Relaxed structures: F-43m InAs(110) on Pnma MgB4(101)

3 cells of InAs(110) on 2 of MgB4(101), with [1-10] along [010]; the film is strained by +1.7% and +0.7% in the plane and −0.7% along its normal. The learned potential PET-MAD placed the film on the substrate, for up to three pairs of terminations. DFT then relaxed up to 6 Å on each side of the interface, with the rest of the substrate held and the rest of the film rigid, and the same atoms of each slab alone.

The interface (33 As, 160 B, 33 In and 40 Mg atoms), relaxed in r2SCAN+rVV10:
266
Lattice="4.3772 0 0 0 18.3903 0 0 0 57.6" pbc="T T F"
Mg 1.054 3.664 6.612
Mg 1.054 12.859 6.612
B 1.095 1.339 6.697
Mg 3.278 8.069 6.721
B 1.095 10.534 6.697
Mg 3.278 17.265 6.721
B 2.468 0.978 7.43
B 4.099 0.983 7.428
B 3.278 4.794 7.383
B 2.468 10.173 7.43
B 4.099 10.178 7.428
B 3.278 13.989 7.383
B 1.091 7.323 7.637
B 1.091 16.518 7.637
B 2.433 6.303 7.921
B 4.125 6.303 7.926
B 1.093 9.064 7.859
B 2.433 15.498 7.921
B 4.125 15.498 7.926
B 1.093 18.259 7.859
B 0.247 4.694 8.592
B 1.932 4.689 8.58
B 0.247 13.89 8.592
B 1.932 13.884 8.58
B 3.283 1.929 8.758
B 3.279 3.665 8.817
B 3.283 11.124 8.758
B 3.279 12.86 8.817
B 1.092 6.197 9.147
B 1.092 15.393 9.147
B 0.256 0.793 9.18
B 1.936 0.791 9.178
B 0.256 9.988 9.18
B 1.936 9.987 9.178
Mg 3.284 7.725 9.748
Mg 3.284 16.92 9.748
Mg 1.097 2.892 10.025
Mg 1.097 12.087 10.025
B 3.284 0.847 10.207
B 3.284 10.042 10.207
B 1.094 6.79 10.794
B 1.094 15.985 10.794
Mg 3.286 4.773 10.903
Mg 3.286 13.968 10.903
Mg 1.094 9.086 11.31
Mg 1.094 18.281 11.31
B 3.283 1.475 11.823
B 2.443 6.842 11.839
B 4.123 6.842 11.839
B 3.283 10.67 11.823
B 2.443 16.037 11.839
B 4.123 16.037 11.839
B 1.094 3.997 12.144
B 1.094 13.192 12.144
B 1.094 5.732 12.283
B 1.094 14.928 12.283
B 2.443 2.99 12.391
B 4.123 2.99 12.391
B 2.443 12.185 12.391
B 4.123 12.185 12.391
B 0.254 1.376 13.013
B 1.934 1.376 13.013
B 0.254 10.571 13.013
B 1.934 10.571 13.013
B 3.283 7.829 13.122
B 3.283 17.024 13.122
B 3.283 0.369 13.26
B 3.283 9.564 13.26
B 1.094 2.891 13.581
B 0.254 6.719 13.565
B 1.934 6.719 13.565
B 1.094 12.086 13.581
B 0.254 15.914 13.565
B 1.934 15.914 13.565
Mg 3.283 4.475 14.094
Mg 3.283 13.67 14.094
Mg 1.094 8.783 14.486
Mg 1.094 17.978 14.486
B 3.283 6.778 14.6
B 3.283 15.973 14.6
B 1.094 3.532 15.2
B 1.094 12.727 15.2
Mg 3.283 1.527 15.314
Mg 3.283 10.722 15.314
Mg 1.094 5.835 15.706
Mg 1.094 15.03 15.706
B 2.443 3.591 16.235
B 4.123 3.591 16.235
B 3.283 7.419 16.219
B 2.443 12.786 16.235
B 4.123 12.786 16.235
B 3.283 16.614 16.219
B 1.094 0.746 16.54
B 1.094 9.941 16.54
B 1.094 2.481 16.678
B 1.094 11.677 16.678
B 2.443 8.934 16.787
B 4.123 8.934 16.787
B 2.443 18.129 16.787
B 4.123 18.129 16.787
B 0.254 7.32 17.409
B 1.934 7.32 17.409
B 0.254 16.515 17.409
B 1.934 16.515 17.409
B 3.283 4.578 17.518
B 3.283 13.773 17.518
B 3.283 6.313 17.656
B 3.283 15.508 17.656
B 0.254 3.468 17.961
B 1.934 3.468 17.961
B 1.094 8.835 17.977
B 0.254 12.663 17.961
B 1.934 12.663 17.961
B 1.094 18.03 17.977
Mg 3.283 1.224 18.49
Mg 3.283 10.419 18.49
Mg 1.094 5.532 18.882
Mg 1.094 14.727 18.882
B 3.283 3.527 18.996
B 3.283 12.722 18.996
B 1.094 0.281 19.596
B 1.094 9.476 19.596
Mg 3.283 7.471 19.71
Mg 3.283 16.666 19.71
Mg 1.094 2.584 20.102
Mg 1.094 11.779 20.102
B 2.443 0.34 20.631
B 4.123 0.34 20.631
B 3.283 4.168 20.615
B 2.443 9.535 20.631
B 4.123 9.535 20.631
B 3.283 13.363 20.615
B 1.094 6.69 20.936
B 1.094 15.885 20.936
B 1.094 8.426 21.074
B 1.094 17.621 21.074
B 2.443 5.683 21.183
B 4.123 5.683 21.183
B 2.443 14.878 21.183
B 4.123 14.878 21.183
B 0.254 4.069 21.805
B 1.934 4.069 21.805
B 0.254 13.264 21.805
B 1.934 13.264 21.805
B 3.283 1.327 21.913
B 3.283 10.522 21.913
B 3.283 3.062 22.052
B 3.283 12.258 22.052
B 0.254 0.217 22.357
B 1.934 0.217 22.357
B 1.094 5.584 22.373
B 0.254 9.412 22.357
B 1.934 9.412 22.357
B 1.094 14.78 22.373
Mg 3.292 7.152 22.907
Mg 3.273 16.33 22.91
Mg 1.126 2.287 23.287
Mg 1.067 11.451 23.292
B 3.29 0.264 23.409
B 3.277 9.476 23.392
B 1.126 6.202 23.961
B 1.065 15.423 23.98
Mg 3.265 13.398 24.136
Mg 3.317 4.194 24.175
Mg 1.085 17.69 24.452
Mg 1.099 8.489 24.551
B 2.474 6.246 24.991
B 4.163 6.255 24.992
B 3.26 10.1 25.013
B 2.408 15.48 25.023
B 4.091 15.47 25.033
B 3.308 0.881 25.06
B 1.054 12.613 25.321
B 1.128 3.399 25.401
B 1.133 5.142 25.447
B 1.058 14.345 25.404
B 2.395 11.586 25.556
B 4.082 11.606 25.579
B 2.478 2.384 25.667
B 4.147 2.395 25.708
B 0.292 0.736 26.19
B 1.95 0.733 26.188
B 0.221 9.989 26.22
B 1.909 9.983 26.217
B 3.308 7.237 26.259
B 3.258 16.388 26.377
B 3.265 8.977 26.453
B 3.295 18.136 26.622
B 0.303 6.136 26.706
B 1.966 6.136 26.719
B 1.894 15.232 26.718
B 1.148 2.199 26.79
B 1.026 11.501 26.751
B 0.214 15.215 26.756
Mg 3.042 12.945 27.25
Mg 3.201 3.91 27.497
Mg 1.117 8.278 27.633
Mg 1.115 17.267 27.571
B 3.341 6.102 27.672
B 3.221 15.1 27.686
As 1.313 2.398 28.981
In 3.479 0.728 29.129
In 0.849 12.629 29.32
As 3.03 14.377 29.622
In 3.42 6.783 29.791
As 1.272 8.213 30.118
As 4.196 17.607 31.342
In 2.072 16.008 31.544
As 4.357 11.437 31.598
In 1.648 3.669 31.659
As 3.846 5.079 31.721
In 2.138 9.938 31.775
In 4.113 0.568 33.666
As 1.906 2.057 33.721
In 4.192 6.774 33.742
In 4.164 12.97 33.716
As 1.969 14.489 33.708
As 2.027 8.264 33.807
In 1.971 3.717 35.867
As 4.158 5.227 35.867
In 1.971 9.847 35.867
As 4.158 11.357 35.867
In 1.971 15.977 35.867
As 4.158 17.487 35.867
In 4.159 0.652 38.004
As 1.97 2.162 38.004
In 4.159 6.782 38.004
As 1.97 8.292 38.004
In 4.159 12.912 38.004
As 1.97 14.422 38.004
In 1.971 3.717 40.141
As 4.158 5.227 40.141
In 1.971 9.847 40.141
As 4.158 11.357 40.141
In 1.971 15.977 40.141
As 4.158 17.487 40.141
In 4.159 0.652 42.279
As 1.97 2.162 42.279
In 4.159 6.782 42.279
As 1.97 8.292 42.279
In 4.159 12.912 42.279
As 1.97 14.422 42.279
In 1.971 3.717 44.416
As 4.158 5.227 44.416
In 1.971 9.847 44.416
As 4.158 11.357 44.416
In 1.971 15.977 44.416
As 4.158 17.487 44.416
In 4.161 0.669 46.52
In 4.161 6.799 46.52
In 4.161 12.929 46.52
As 1.972 2.19 46.572
As 1.972 8.32 46.572
As 1.972 14.45 46.572
As 4.16 5.213 48.661
As 4.16 11.343 48.661
As 4.16 17.473 48.661
In 1.974 3.708 48.766
In 1.974 9.839 48.766
In 1.974 15.969 48.766
In 4.157 1.085 50.332
In 4.157 7.215 50.332
In 4.157 13.345 50.332
As 1.968 2.354 51.052
As 1.968 8.484 51.052
As 1.968 14.614 51.052

The strained slab of F-43m InAs(110) alone (33 As and 33 In atoms), relaxed in r2SCAN+rVV10:
66
Lattice="4.3772 0 0 0 18.3903 0 0 0 35.84" pbc="T T F"
As 1.997 2.32 6.996
As 1.997 8.45 6.995
As 1.997 14.58 6.996
In 4.186 1.06 7.723
In 4.185 7.19 7.723
In 4.186 13.32 7.723
In 1.997 3.67 9.282
In 1.997 9.8 9.281
In 1.998 15.931 9.282
As 4.185 5.182 9.397
As 4.186 11.312 9.397
As 4.186 17.443 9.397
In 4.181 0.636 11.538
As 1.993 2.156 11.486
In 4.181 6.766 11.537
As 1.993 8.286 11.486
In 4.181 12.896 11.537
As 1.993 14.416 11.486
In 1.989 3.682 13.646
As 4.177 5.192 13.646
In 1.989 9.812 13.646
As 4.177 11.322 13.646
In 1.989 15.942 13.646
As 4.177 17.452 13.646
In 4.178 0.617 15.783
As 1.988 2.127 15.783
In 4.178 6.747 15.783
As 1.988 8.257 15.783
In 4.178 12.877 15.783
As 1.988 14.387 15.783
In 1.989 3.682 17.921
As 4.177 5.192 17.921
In 1.989 9.812 17.921
As 4.177 11.322 17.921
In 1.989 15.942 17.921
As 4.177 17.452 17.921
In 4.178 0.617 20.058
As 1.988 2.127 20.058
In 4.178 6.747 20.058
As 1.988 8.257 20.058
In 4.178 12.877 20.058
As 1.988 14.387 20.058
In 1.989 3.682 22.195
As 4.177 5.192 22.195
In 1.989 9.812 22.195
As 4.177 11.322 22.195
In 1.989 15.942 22.195
As 4.177 17.452 22.195
In 4.179 0.634 24.299
In 4.179 6.764 24.299
In 4.179 12.894 24.299
As 1.99 2.155 24.351
As 1.99 8.285 24.351
As 1.99 14.415 24.351
As 4.179 5.178 26.44
As 4.179 11.308 26.44
As 4.179 17.438 26.44
In 1.992 3.674 26.545
In 1.992 9.804 26.545
In 1.992 15.934 26.545
In 4.175 1.05 28.112
In 4.175 7.18 28.112
In 4.175 13.31 28.112
As 1.987 2.319 28.832
As 1.987 8.449 28.832
As 1.987 14.579 28.832
